Relaxed structures from a DFT study of an O vacancy near the interface of Si4O5N2 on Si(001)

They can include metastable forms and reference structures, such as a clean host or a free molecule. Learned potentials proposed many of the starting structures, and made any amorphous part.

A periodic cell (H6N22O53Si154, charge +1, net moment 1 μB), relaxed in r2SCAN:
235
Lattice="11.5491 0 0 0 11.5491 0 -0.5436 -0.5228 28.8671" pbc="T T T"
O 10.946 7.393 0.177
O 0.411 11.384 0.295
O 3.317 11.353 0.293
Si 10.319 11.459 0.507
Si 9.334 3.911 0.615
O 5.17 6.077 0.577
Si 4.592 7.591 0.621
Si 4.959 11.31 0.604
Si 2.219 3.611 0.66
Si 5.239 3.347 0.863
Si 9.499 7.512 1.022
Si 2.293 7.628 0.999
Si 1.865 11.386 1.108
Si 9.573 1.829 1.813
O 5.599 8.134 1.78
Si 5.492 5.31 2.039
Si 1.801 5.57 2.018
Si 9.563 9.633 1.977
Si 5.498 1.496 2.134
Si 1.849 1.861 2.218
Si 9.391 5.581 2.254
Si 5.555 9.712 2.264
Si 1.829 9.456 2.365
Si 7.595 1.745 3.264
Si 11.366 1.88 3.407
Si 7.398 5.649 3.43
Si 11.418 5.591 3.436
Si 7.622 9.686 3.393
Si 3.657 5.592 3.499
Si 11.354 9.48 3.513
Si 3.702 1.747 3.624
Si 3.704 9.586 3.718
Si 7.496 3.674 4.728
Si 7.498 7.643 4.713
Si 11.369 -0.082 4.78
Si 7.584 -0.041 4.822
Si 11.36 7.523 4.815
Si 3.701 3.709 4.905
Si 11.381 3.721 4.854
Si 3.701 7.537 4.868
Si 3.644 -0.088 5.037
Si 9.407 7.543 6.136
Si 1.671 -0.112 6.245
Si 9.48 -0.101 6.189
Si 1.747 3.689 6.229
Si 5.642 3.679 6.21
Si 9.413 3.707 6.156
Si 1.737 7.544 6.183
Si 5.637 7.565 6.185
Si 5.654 11.432 6.216
Si 5.641 5.629 7.548
Si 9.41 5.631 7.535
Si 1.7 9.477 7.53
Si 5.607 9.485 7.549
Si 9.436 9.482 7.508
Si 1.717 1.78 7.601
Si 5.617 1.768 7.585
Si 9.447 1.794 7.564
Si 1.737 5.631 7.57
Si 3.667 1.735 8.908
Si 7.526 1.745 8.935
Si 11.356 1.766 8.948
Si 3.686 5.622 8.906
Si 7.524 5.617 8.946
Si 11.344 5.62 8.919
Si 3.636 9.482 8.863
Si 7.527 9.477 8.906
Si 11.347 9.473 8.898
Si 3.664 3.656 10.239
Si 3.641 7.58 10.246
Si -0.192 -0.179 10.303
Si 7.506 -0.177 10.315
Si -0.192 3.677 10.284
Si 7.504 3.662 10.269
Si -0.191 7.571 10.267
Si 7.514 7.566 10.277
Si 3.638 11.361 10.272
Si 5.539 -0.196 11.649
Si 1.755 3.623 11.617
Si 5.568 3.649 11.608
Si 9.419 3.61 11.61
Si 1.727 7.53 11.649
Si 5.559 7.63 11.603
Si 9.445 7.578 11.627
Si 1.743 -0.208 11.677
Si 9.437 -0.188 11.676
Si 9.456 5.577 12.833
Si 5.495 5.651 12.824
Si 1.731 5.545 12.943
Si 1.724 1.716 13.04
Si 5.524 1.72 12.996
Si 9.42 1.72 13.05
Si 1.772 9.426 13.079
Si 5.583 9.489 13.105
Si 9.424 9.462 13.076
Si 7.472 5.714 14.008
Si -0.232 5.377 14.23
Si 3.658 5.622 14.298
Si -0.197 1.652 14.427
Si 7.437 1.673 14.352
Si 3.64 1.762 14.428
Si -0.182 9.368 14.409
Si 3.68 9.409 14.526
Si 7.521 9.575 14.51
Si 7.29 3.8 15.258
Si -0.168 7.292 15.517
Si 7.457 7.477 15.554
Si 3.566 3.75 15.736
Si -0.203 -0.281 15.818
Si 3.697 -0.151 15.82
Si -0.29 3.544 15.822
Si 3.683 7.416 15.867
Si 7.571 -0.049 16.04
Si 9.027 3.752 16.717
Si 9.406 6.949 16.689
Si 5.582 4.374 16.77
Si 5.721 6.72 16.929
Si 1.636 6.814 16.928
Si 1.725 0.114 17.061
H 1.708 1.61 17.108
Si 1.664 4.304 17.07
Si 5.529 -0.11 17.322
Si 9.623 -0.065 17.44
N 9.234 5.312 17.397
O 8.248 2.639 17.741
O 1.344 7.776 18.242
O 5.993 3.87 18.327
N 9.644 7.546 18.302
O 5.27 10.068 18.253
O 9.318 10.174 18.35
N 5.595 1.258 18.495
O 6.197 6.848 18.503
O 10.2 1.007 18.588
Si 6.86 2.528 18.591
O 1.951 3.623 18.568
Si 9.635 5.948 18.912
Si 9.22 8.85 19.255
Si 1.786 -0.145 19.406
O 11.078 5.426 19.459
O 3.384 8.595 19.617
Si 4.38 9.87 19.614
Si 1.774 8.297 19.699
N 3.495 -0.176 19.777
Si 4.497 1.205 19.839
Si 7.057 6.98 19.87
N 7.658 8.612 19.922
N 1.013 1.405 20.001
Si 1.816 2.981 20.044
Si 10.833 1.205 20.084
O 7.404 2.297 20.097
N 8.446 5.891 20.123
N 1.124 9.897 20.079
O 10.218 8.871 20.549
N 3.422 2.489 20.627
O 1.336 7.032 20.694
O 7.522 -0.341 20.754
Si 0.392 5.665 20.819
O 10.145 2.414 20.925
H 6.091 6.75 20.946
O 5.37 9.702 20.879
O 10.599 -0.125 20.977
O 1.252 4.234 20.98
Si 6.988 9.695 21.039
Si -0.271 9.956 21.107
Si 7.126 1.153 21.214
N 5.417 1.207 21.39
Si 8.999 5.635 21.73
N 10.729 5.86 22.043
Si 4.189 2.077 22.064
O 8.616 4.132 22.212
Si 9.273 2.663 22.288
O 8.03 1.611 22.46
H 0.046 9.671 22.5
O 8.098 6.685 22.561
O 7.379 9.267 22.559
Si 7.268 7.835 23.318
O 5.681 7.46 23.355
O 3.889 2.156 23.602
O 10.183 2.499 23.594
Si 10.985 6.184 23.728
H 1.1 4.578 23.856
O 10.904 7.773 24.088
N 0.882 5.456 24.311
O 3.274 8.125 24.275
H 7.146 4.419 24.386
O 9.663 5.586 24.466
O 2.622 0.088 24.569
O 0.104 0.695 24.692
Si 4.748 7.558 24.673
N 7.878 7.811 24.917
Si 3.707 1.193 24.997
Si 10.49 1.774 25.003
N 0.924 9.591 25.078
N 7.153 5.018 25.199
Si 8.425 6.153 25.344
Si 10.958 8.84 25.322
Si 1.222 -0.277 25.376
O 5.096 0.505 25.396
O 4.646 6.083 25.376
O 9.838 10.001 25.407
Si 2.232 8.557 25.456
O 9.219 0.999 25.633
N 5.411 8.685 25.793
O 10.95 2.93 26.014
Si 1.37 5.617 25.968
Si 7.091 8.896 26.03
N 7.312 10.617 26.018
O 1.809 7.157 26.136
Si 8.938 -0.476 26.246
O 3.117 2.124 26.152
Si 5.782 5.223 26.195
O 2.533 4.598 26.449
O 2.992 9.451 26.566
Si 6.013 0.011 26.679
O 10.905 8.022 26.718
N 5.159 3.758 26.837
N 0.042 5.357 27.034
N 8.913 6.243 26.962
Si 3.463 3.431 27.086
Si 4.474 9.172 27.136
O 6.567 1.363 27.377
Si -0.366 3.726 27.396
O 6.329 6.133 27.428
Si 10.5 6.621 27.441
O 7.481 8.462 27.551
O 9.257 -0.504 27.834
N 5.103 10.621 27.838
Si 6.138 2.83 27.976
Si 7.666 6.881 27.967
O 0.79 2.909 28.164
O 4.354 7.958 28.178
O 9.971 3.706 28.427
O 7.498 3.537 28.481
H 1.246 7.349 28.503
N 3.233 3.064 28.769

A periodic cell (H6N22O53Si154, charge +2), relaxed in HSE06:
235
Lattice="11.5491 0 0 0 11.5491 0 -0.5436 -0.5228 28.8671" pbc="T T T"
O 10.942 7.446 0.171
O 0.413 11.388 0.322
O 3.319 11.352 0.325
Si 10.324 11.462 0.523
Si 9.326 3.922 0.629
O 5.167 6.091 0.594
Si 4.59 7.603 0.646
Si 4.958 11.316 0.628
Si 2.213 3.624 0.657
Si 5.219 3.364 0.857
Si 9.502 7.527 1.025
Si 2.294 7.628 1.033
Si 1.866 11.387 1.131
Si 9.58 1.835 1.823
O 5.606 8.142 1.796
Si 5.485 5.317 2.049
Si 1.805 5.567 2.04
Si 9.565 9.639 1.998
Si 5.496 1.515 2.135
Si 1.854 1.87 2.222
Si 9.389 5.593 2.263
Si 5.556 9.714 2.286
Si 1.829 9.458 2.389
Si 7.598 1.746 3.266
Si 11.373 1.879 3.414
Si 7.396 5.65 3.44
Si 11.418 5.584 3.446
Si 7.624 9.684 3.409
Si 3.658 5.59 3.515
Si 11.355 9.474 3.531
Si 3.705 1.749 3.63
Si 3.707 9.579 3.735
Si 7.503 3.67 4.732
Si 7.501 7.639 4.725
Si 11.376 -0.085 4.785
Si 7.589 -0.039 4.828
Si 11.366 7.513 4.827
Si 3.709 3.704 4.916
Si 11.387 3.715 4.864
Si 3.705 7.53 4.883
Si 3.65 -0.088 5.044
Si 9.413 7.529 6.142
Si 9.487 -0.109 6.19
Si 1.754 3.678 6.236
Si 5.652 3.668 6.216
Si 9.419 3.696 6.161
Si 1.743 7.528 6.196
Si 5.643 7.554 6.196
Si 1.677 11.426 6.248
Si 5.661 11.423 6.219
Si 9.421 5.617 7.539
Si 1.71 9.465 7.533
Si 9.446 9.47 7.506
Si 1.725 1.766 7.604
Si 5.627 1.754 7.589
Si 9.456 1.781 7.565
Si 1.748 5.614 7.582
Si 5.651 5.615 7.555
Si 5.616 9.476 7.552
Si 3.677 1.713 8.908
Si 7.538 1.724 8.934
Si 11.364 1.745 8.948
Si 3.701 5.598 8.918
Si 7.537 5.6 8.948
Si 11.352 5.599 8.925
Si 3.647 9.465 8.864
Si 7.54 9.461 8.902
Si 11.356 9.455 8.896
Si 3.681 3.624 10.245
Si 3.654 7.563 10.247
Si 7.522 3.639 10.263
Si -0.18 3.652 10.285
Si -0.179 7.554 10.265
Si 7.53 7.551 10.274
Si -0.181 11.349 10.301
Si 3.652 11.339 10.275
Si 7.522 11.35 10.311
Si 1.768 3.595 11.615
Si 5.596 3.607 11.606
Si 9.431 3.576 11.607
Si 1.738 7.508 11.645
Si 5.577 7.607 11.597
Si 9.459 7.555 11.625
Si 5.559 11.324 11.645
Si 1.753 11.317 11.673
Si 9.451 11.334 11.673
Si 9.471 5.547 12.818
Si 5.507 5.617 12.797
Si 1.744 5.52 12.931
Si 1.743 1.687 13.037
Si 5.568 1.677 13.004
Si 9.437 1.685 13.053
Si 1.786 9.403 13.076
Si 9.441 9.438 13.076
Si 5.601 9.463 13.103
Si 7.479 5.656 13.977
Si -0.22 5.345 14.214
Si 3.679 5.59 14.271
Si -0.183 1.636 14.422
Si 7.48 1.6 14.39
Si 3.672 1.742 14.404
Si -0.168 9.331 14.409
Si 3.697 9.383 14.515
Si 7.542 9.517 14.514
Si 7.299 3.75 15.24
Si -0.165 7.252 15.511
Si 7.451 7.408 15.524
Si 3.585 3.724 15.708
Si 3.745 -0.165 15.789
Si -0.276 3.526 15.815
Si 3.7 7.382 15.831
Si -0.153 11.243 15.811
Si 7.596 -0.16 16.114
Si 9.393 6.873 16.649
Si 9.032 3.706 16.698
Si 5.595 4.337 16.746
Si 5.717 6.676 16.908
Si 1.662 6.776 16.883
Si 1.781 0.207 16.998
H 1.738 1.703 16.966
Si 1.694 4.292 17.04
Si 5.524 -0.132 17.353
N 9.218 5.261 17.402
Si 9.732 -0.072 17.486
O 8.246 2.58 17.708
O 1.392 7.74 18.201
O 6.008 3.841 18.304
N 9.584 7.512 18.265
O 5.212 10.066 18.29
N 5.591 1.243 18.507
O 6.176 6.819 18.492
O 10.253 1.074 18.578
Si 6.867 2.501 18.573
O 2.009 3.665 18.557
O 9.824 10.174 18.716
Si 9.593 5.907 18.909
Si 1.812 -0.033 19.328
Si 9.152 8.699 19.308
O 11.043 5.441 19.466
Si 1.736 8.307 19.651
O 3.321 8.656 19.707
Si 4.339 9.906 19.66
N 3.474 -0.135 19.814
N 1.03 9.956 19.836
Si 4.505 1.236 19.86
Si 7.002 6.951 19.869
N 7.585 8.625 19.892
N 1.037 1.489 19.98
Si 1.865 3.059 20.041
Si 10.871 1.338 20.078
O 7.431 2.281 20.073
N 8.422 5.908 20.14
Si 10.946 10.121 20.159
N 3.451 2.531 20.642
O 10.189 8.786 20.605
O 1.272 7.091 20.669
O 7.515 -0.34 20.752
Si 0.363 5.706 20.818
O 10.595 -0.062 20.889
O 5.343 9.734 20.908
O 10.172 2.484 20.956
O 1.269 4.301 20.958
H 6.039 6.754 20.952
Si 6.954 9.711 21.058
Si 7.138 1.165 21.21
N 5.431 1.241 21.392
Si 8.984 5.646 21.761
N 10.712 5.885 22.046
Si 4.215 2.117 22.083
O 8.627 4.137 22.248
Si 9.293 2.675 22.335
O 8.055 1.614 22.444
O 8.051 6.695 22.549
O 7.38 9.26 22.544
H 0.819 11.097 22.862
Si 7.243 7.844 23.337
O 5.655 7.501 23.362
O 3.924 2.195 23.613
O 10.225 2.428 23.607
Si 10.968 6.233 23.734
H 1.082 4.635 23.866
O 10.858 7.823 24.058
Si 1.112 -0.39 24.304
N 0.861 5.512 24.318
O 3.272 8.171 24.296
O 2.661 0.097 24.433
H 7.164 4.405 24.426
O 9.638 5.627 24.445
Si 4.736 7.589 24.696
N 7.852 7.829 24.925
O 0.192 0.762 24.96
Si 3.685 1.191 24.994
N 0.924 9.615 25.022
Si 10.507 1.79 25.077
N 7.148 5.041 25.207
Si 10.956 8.872 25.307
O 5.053 0.481 25.415
O 4.65 6.108 25.381
Si 8.413 6.179 25.353
O 9.831 10.025 25.388
Si 2.23 8.614 25.476
O 9.226 1.002 25.655
N 5.397 8.705 25.819
O 10.873 3.012 26.034
Si 1.368 5.66 25.976
N 7.306 10.632 26.035
O 3.092 2.13 26.132
O 1.806 7.202 26.137
Si 7.074 8.914 26.05
Si 5.776 5.241 26.204
Si 8.939 -0.472 26.265
O 2.52 4.614 26.425
O 2.981 9.489 26.592
Si 5.993 0.014 26.694
O 10.925 8.054 26.695
N 5.146 3.773 26.832
N 0.046 5.401 27.047
N 8.922 6.282 26.957
Si 3.446 3.441 27.068
Si 4.455 9.189 27.164
O 6.534 1.379 27.367
Si -0.384 3.779 27.421
O 6.338 6.14 27.436
Si 10.505 6.667 27.441
O 7.476 8.473 27.56
O 9.265 11.03 27.847
N 5.102 10.627 27.866
Si 6.122 2.843 27.975
Si 7.671 6.896 27.972
O 0.769 2.944 28.169
O 4.334 7.976 28.204
O 7.494 3.518 28.489
O 9.966 3.767 28.464
H 1.254 7.334 28.533
N 3.22 3.077 28.752

A periodic cell (H6N22O53Si154, charge +1, net moment 1 μB), relaxed in HSE06:
235
Lattice="11.5491 0 0 0 11.5491 0 -0.5436 -0.5228 28.8671" pbc="T T T"
O 10.95 7.453 0.17
O 0.415 11.395 0.32
O 3.32 11.36 0.318
Si 10.325 11.465 0.521
Si 2.216 3.63 0.646
Si 9.335 3.929 0.631
O 5.167 6.098 0.593
Si 4.593 7.61 0.642
Si 4.96 11.32 0.618
Si 5.226 3.37 0.857
Si 9.507 7.535 1.02
Si 2.296 7.638 1.028
Si 1.869 11.396 1.127
Si 9.58 1.84 1.82
O 5.603 8.149 1.796
Si 5.485 5.325 2.048
Si 1.804 5.575 2.031
Si 9.565 9.646 1.996
Si 5.496 1.518 2.132
Si 1.853 1.88 2.216
Si 9.388 5.603 2.261
Si 5.554 9.724 2.282
Si 1.829 9.468 2.386
Si 7.596 1.755 3.264
Si 11.372 1.888 3.412
Si 11.418 5.595 3.443
Si 7.395 5.661 3.439
Si 7.623 9.695 3.406
Si 3.655 5.6 3.511
Si 11.354 9.485 3.529
Si 3.704 1.759 3.626
Si 3.706 9.592 3.733
Si 7.499 3.681 4.731
Si 7.497 7.652 4.723
Si 11.371 -0.074 4.786
Si 7.585 -0.029 4.827
Si 11.361 7.525 4.824
Si 3.704 3.714 4.913
Si 11.382 3.726 4.86
Si 3.7 7.542 4.879
Si 3.645 -0.076 5.042
Si 9.408 7.543 6.142
Si 1.672 -0.109 6.248
Si 5.656 -0.112 6.218
Si 9.481 -0.096 6.192
Si 1.748 3.691 6.233
Si 5.646 3.681 6.214
Si 9.414 3.708 6.16
Si 1.737 7.544 6.191
Si 5.637 7.568 6.193
Si 9.412 5.63 7.539
Si 1.702 9.479 7.532
Si 9.438 9.483 7.509
Si 1.717 1.781 7.604
Si 5.619 1.769 7.589
Si 9.448 1.795 7.568
Si 1.738 5.63 7.574
Si 5.643 5.629 7.551
Si 5.608 9.489 7.551
Si 3.668 1.73 8.908
Si 7.528 1.74 8.938
Si 3.689 5.618 8.908
Si 7.526 5.614 8.948
Si 11.345 5.616 8.921
Si 3.638 9.479 8.864
Si 7.529 9.475 8.906
Si 11.348 9.471 8.898
Si 11.357 1.762 8.951
Si 3.665 3.65 10.236
Si 3.642 7.576 10.244
Si -0.19 -0.184 10.304
Si 7.509 -0.183 10.316
Si -0.189 3.673 10.284
Si 7.507 3.656 10.268
Si -0.189 7.568 10.265
Si 7.516 7.562 10.276
Si 3.64 11.355 10.273
Si 5.542 -0.207 11.648
Si 1.759 3.615 11.615
Si 5.57 3.636 11.602
Si 9.422 3.601 11.607
Si 1.729 7.522 11.646
Si 5.561 7.621 11.6
Si 9.447 7.571 11.624
Si 9.44 -0.198 11.675
Si 1.744 11.331 11.677
Si 5.495 5.637 12.812
Si 9.461 5.569 12.826
Si 1.735 5.536 12.938
Si 1.727 1.707 13.035
Si 5.526 1.709 12.991
Si 9.423 1.711 13.046
Si 1.774 9.414 13.079
Si 5.586 9.476 13.104
Si 9.425 9.451 13.075
Si 7.471 5.698 13.993
Si -0.228 5.364 14.224
Si 7.439 1.658 14.344
Si 3.664 5.605 14.289
Si -0.193 1.64 14.419
Si 3.643 1.747 14.422
Si -0.181 9.35 14.407
Si 3.683 9.392 14.523
Si 7.522 9.559 14.508
Si 7.294 3.785 15.246
Si -0.168 7.272 15.519
Si 7.457 7.451 15.539
Si 3.569 3.735 15.725
Si 3.696 -0.165 15.814
Si -0.289 3.532 15.811
Si -0.199 11.255 15.807
Si 3.693 7.392 15.856
Si 7.568 -0.062 16.032
Si 9.026 3.729 16.711
Si 9.399 6.907 16.679
Si 5.586 4.355 16.755
Si 5.73 6.697 16.925
Si 1.648 6.787 16.915
Si 1.725 0.108 17.052
H 1.706 1.605 17.087
Si 1.667 4.282 17.058
Si 5.525 -0.119 17.321
Si 9.622 -0.083 17.424
N 9.235 5.28 17.403
O 8.239 2.61 17.721
O 1.379 7.742 18.234
O 5.267 10.061 18.249
O 5.992 3.843 18.307
N 9.611 7.517 18.284
O 9.31 10.148 18.316
N 5.592 1.242 18.494
O 6.214 6.823 18.496
O 10.203 0.978 18.579
Si 6.859 2.507 18.581
O 1.943 3.602 18.559
Si 9.625 5.93 18.916
Si 9.206 8.832 19.226
Si 1.794 -0.162 19.398
O 11.07 5.425 19.465
O 3.401 8.581 19.621
Si 4.385 9.862 19.613
Si 1.797 8.269 19.69
N 3.499 -0.188 19.775
Si 4.498 1.194 19.84
Si 7.064 6.968 19.868
N 7.654 8.605 19.912
N 1.016 1.381 19.992
Si 1.812 2.964 20.035
Si 10.839 1.164 20.073
O 7.408 2.284 20.085
N 8.448 5.877 20.14
N 1.14 9.869 20.06
O 10.227 8.83 20.497
N 3.418 2.472 20.624
O 1.356 7.008 20.684
O 7.519 -0.347 20.769
Si 0.394 5.657 20.815
O 10.599 -0.18 20.941
O 10.158 2.359 20.935
H 6.09 6.748 20.942
O 5.376 9.701 20.875
O 1.245 4.217 20.968
Si 6.991 9.685 21.035
Si -0.264 9.9 21.089
Si 7.131 1.152 21.212
N 5.42 1.216 21.383
Si 9.012 5.619 21.745
N 10.741 5.873 22.045
Si 4.195 2.082 22.059
O 8.694 4.104 22.239
Si 9.312 2.618 22.309
O 8.032 1.61 22.459
O 7.387 9.242 22.546
O 8.082 6.65 22.575
H 0.843 -0.36 22.905
Si 7.263 7.821 23.317
O 5.672 7.472 23.362
O 3.915 2.178 23.596
O 10.245 2.373 23.593
Si 10.987 6.215 23.727
H 1.152 4.657 23.841
O 10.872 7.805 24.068
Si 1.13 -0.367 24.35
N 0.884 5.505 24.322
O 3.285 8.16 24.293
H 7.175 4.407 24.422
O 2.685 0.083 24.487
O 9.671 5.611 24.466
Si 4.752 7.579 24.687
N 7.865 7.819 24.917
O 0.211 0.767 25.038
Si 3.708 1.203 24.99
N 0.935 9.615 25.015
Si 10.511 1.788 25.081
N 7.168 5.032 25.212
Si 8.433 6.175 25.345
Si 10.967 8.868 25.3
O 5.082 0.505 25.415
O 4.664 6.103 25.387
O 9.843 10.023 25.384
Si 2.242 8.612 25.466
O 9.231 1.001 25.664
N 5.408 8.702 25.81
O 10.85 3.028 26.031
Si 1.38 5.662 25.975
Si 7.087 8.909 26.034
N 7.316 10.629 26.031
O 3.112 2.145 26.126
O 1.813 7.206 26.138
Si 5.795 5.239 26.204
Si 8.948 11.072 26.261
O 2.537 4.626 26.437
O 2.992 9.485 26.585
Si 6.008 0.017 26.691
O 10.935 8.064 26.7
N 5.162 3.773 26.836
N 0.057 5.408 27.047
N 8.934 6.285 26.956
Si 3.461 3.448 27.068
Si 4.467 9.188 27.153
O 6.549 1.374 27.383
Si -0.381 3.787 27.414
O 6.351 6.137 27.44
Si 10.516 6.675 27.438
O 7.483 8.475 27.549
O 9.269 11.021 27.845
N 5.108 10.629 27.858
Si 6.135 2.842 27.978
Si 7.682 6.901 27.964
O 0.778 2.949 28.152
O 4.346 7.979 28.2
O 7.508 3.521 28.487
O 9.984 3.776 28.478
H 1.258 7.349 28.528
N 3.228 3.082 28.751

A periodic cell (H6N22O53Si154), relaxed in HSE06:
235
Lattice="11.5491 0 0 0 11.5491 0 -0.5436 -0.5228 28.8671" pbc="T T T"
O 10.91 7.291 0.121
O 0.38 11.345 0.313
O 3.28 11.302 0.326
Si 9.294 3.811 0.524
Si 10.288 11.403 0.51
O 5.124 6.028 0.589
Si 4.552 7.539 0.65
Si 4.923 11.24 0.608
Si 2.187 3.564 0.668
Si 5.159 3.283 0.809
Si 9.476 7.44 0.976
Si 2.26 7.579 1.038
Si 1.83 11.345 1.128
Si 9.563 1.781 1.811
O 5.564 8.079 1.805
Si 5.457 5.235 2.025
Si 1.8 5.519 2.049
Si 9.554 9.563 1.965
Si 5.47 1.454 2.117
Si 1.84 1.822 2.239
Si 9.391 5.498 2.189
Si 5.531 9.661 2.274
Si 1.808 9.419 2.391
Si 7.575 1.715 3.251
Si 11.352 1.854 3.414
Si 11.397 5.548 3.429
Si 7.398 5.591 3.39
Si 7.612 9.643 3.386
Si 3.656 5.56 3.518
Si 11.332 9.447 3.527
Si 3.7 1.716 3.634
Si 3.691 9.559 3.736
Si 7.497 3.644 4.725
Si 7.501 7.596 4.694
Si 7.583 -0.071 4.812
Si 11.352 7.488 4.818
Si 11.361 11.445 4.789
Si 3.705 3.68 4.919
Si 11.376 3.697 4.864
Si 3.702 7.512 4.881
Si 3.647 11.44 5.055
Si 9.404 7.527 6.139
Si 9.474 -0.106 6.195
Si 1.749 3.681 6.239
Si 5.65 3.671 6.218
Si 9.411 3.697 6.164
Si 1.736 7.53 6.191
Si 5.649 7.552 6.186
Si 5.664 11.424 6.224
Si 1.67 11.432 6.256
Si 9.419 5.626 7.545
Si 1.713 9.473 7.539
Si 9.445 9.478 7.512
Si 1.73 1.78 7.616
Si 5.634 1.766 7.598
Si 9.455 1.793 7.576
Si 1.75 5.626 7.584
Si 5.654 5.625 7.558
Si 5.627 9.48 7.555
Si 3.686 1.757 8.927
Si 3.704 5.636 8.924
Si 11.358 5.633 8.93
Si 3.656 9.498 8.873
Si 7.544 9.493 8.919
Si 11.361 9.488 8.906
Si 7.542 1.763 8.955
Si 11.369 1.782 8.962
Si 7.537 5.632 8.96
Si -0.167 -0.157 10.317
Si 3.669 -0.164 10.29
Si 7.532 -0.155 10.332
Si -0.167 3.699 10.3
Si 3.694 3.681 10.271
Si 7.529 3.685 10.29
Si -0.167 7.591 10.276
Si 3.667 7.602 10.261
Si 7.54 7.587 10.29
Si 1.778 3.668 11.645
Si 5.605 3.69 11.646
Si 9.449 3.652 11.63
Si 9.473 7.617 11.638
Si 5.59 7.669 11.619
Si 1.772 -0.163 11.694
Si 5.573 -0.153 11.675
Si 9.467 -0.147 11.693
Si 1.754 7.571 11.662
Si 9.497 5.626 12.852
Si 5.548 5.705 12.859
Si 5.572 1.763 13.037
Si 1.766 5.6 12.971
Si 1.756 1.765 13.069
Si 9.457 1.768 13.07
Si 1.81 9.474 13.093
Si 5.625 9.531 13.125
Si 9.461 9.504 13.088
Si 7.531 5.788 14.048
Si -0.198 5.463 14.265
Si 3.703 5.686 14.32
Si 7.495 1.729 14.398
Si -0.143 9.442 14.421
Si -0.169 1.725 14.458
Si 3.677 1.821 14.457
Si 3.721 9.468 14.54
Si 7.569 9.636 14.527
Si 7.346 3.871 15.291
Si -0.106 7.386 15.553
Si 7.553 7.557 15.599
Si -0.174 -0.212 15.839
Si 3.732 -0.095 15.838
Si -0.247 3.637 15.843
Si 3.623 3.824 15.76
Si 3.747 7.481 15.886
Si 7.639 -0.009 16.08
Si 9.083 3.878 16.756
Si 5.642 4.456 16.803
Si 9.507 7.104 16.802
Si 5.801 6.81 16.952
Si 1.701 6.906 16.963
Si 1.752 0.164 17.072
H 1.743 1.664 17.095
Si 1.715 4.392 17.081
Si 5.587 -0.036 17.319
N 9.307 5.446 17.422
Si 9.701 -0.037 17.53
O 8.326 2.766 17.78
O 5.37 10.118 18.215
O 6.061 3.952 18.344
O 1.397 7.871 18.271
N 5.666 1.351 18.429
N 9.8 7.641 18.447
O 6.31 7.006 18.504
O 9.507 10.218 18.483
O 10.248 1.076 18.636
Si 6.922 2.6 18.606
O 1.98 3.712 18.559
Si 9.716 6.012 18.96
Si 1.858 -0.061 19.422
O 11.144 5.439 19.467
Si 9.441 8.944 19.475
N 3.581 -0.097 19.616
O 3.437 8.671 19.593
Si 4.446 9.945 19.561
Si 1.83 8.378 19.741
Si 4.557 1.328 19.788
Si 7.159 7.081 19.885
N 1.068 1.488 19.987
Si 1.935 3.041 20.037
N 7.842 8.671 20.045
Si 10.898 1.3 20.125
O 7.422 2.308 20.107
N 8.486 5.925 20.119
N 1.242 9.993 20.186
N 3.499 2.529 20.566
O 1.367 7.091 20.708
O 7.58 -0.299 20.837
Si 0.448 5.694 20.827
O 10.42 9.065 20.815
O 5.439 9.712 20.812
O 10.157 2.487 20.948
H 6.154 6.855 20.925
O 1.335 4.294 20.983
O 10.713 0.014 21.086
Si 7.038 9.746 21.086
Si 7.054 1.186 21.239
N 5.377 1.165 21.339
Si -0.025 10.186 21.378
Si 8.998 5.643 21.724
N 10.732 5.853 22.019
H 2.914 0.507 22.052
Si 3.884 1.607 22.059
O 8.597 4.158 22.21
Si 9.233 2.682 22.287
O 7.98 1.662 22.472
O 8.089 6.692 22.555
O 7.309 9.267 22.621
O 5.627 7.415 23.35
Si 7.212 7.807 23.314
O 3.924 2.029 23.631
O 10.115 2.498 23.614
H 1.239 4.75 23.689
Si 10.92 6.146 23.705
Si 0.954 10.842 23.948
O 10.721 7.732 24.027
O 2.439 -0.063 24.297
H 7.059 4.354 24.345
N 0.825 5.453 24.284
O 3.218 8.061 24.285
O -0.049 0.473 24.425
O 9.614 5.519 24.451
Si 4.694 7.495 24.668
Si 3.527 1.011 24.88
Si 10.48 1.626 24.915
N 7.794 7.736 24.922
N 0.849 9.443 24.958
N 7.089 4.937 25.167
Si 8.354 6.079 25.307
Si 10.876 8.737 25.294
O 4.851 0.225 25.392
O 4.592 6.017 25.36
O 9.763 9.889 25.45
Si 2.165 8.481 25.463
O 9.219 0.895 25.623
N 5.337 8.61 25.81
Si 1.323 5.531 25.933
O -0.452 2.675 25.973
Si 7.017 8.822 26.033
N 7.241 10.544 26.022
O 3.009 1.935 26.107
Si 5.715 5.135 26.162
O 1.79 7.062 26.164
Si 8.876 10.995 26.256
O 2.448 4.451 26.364
Si 5.879 -0.099 26.626
O 2.902 9.37 26.584
O 10.899 7.886 26.664
N 5.069 3.667 26.783
N 8.852 6.165 26.925
Si 3.376 3.272 26.989
N -0.027 5.222 26.966
Si 4.386 9.096 27.143
O 6.423 1.285 27.269
Si -0.409 3.574 27.314
O 6.282 6.019 27.414
Si 10.448 6.497 27.388
O 7.413 8.372 27.548
O 9.197 10.981 27.849
Si 6.037 2.735 27.915
Si 7.612 6.792 27.934
N 5.043 10.526 27.855
O 9.814 3.531 28.202
O 4.293 7.895 28.204
O 0.668 2.85 28.258
O 7.385 3.402 28.501
H 1.205 7.273 28.541
N 3.159 2.984 28.707
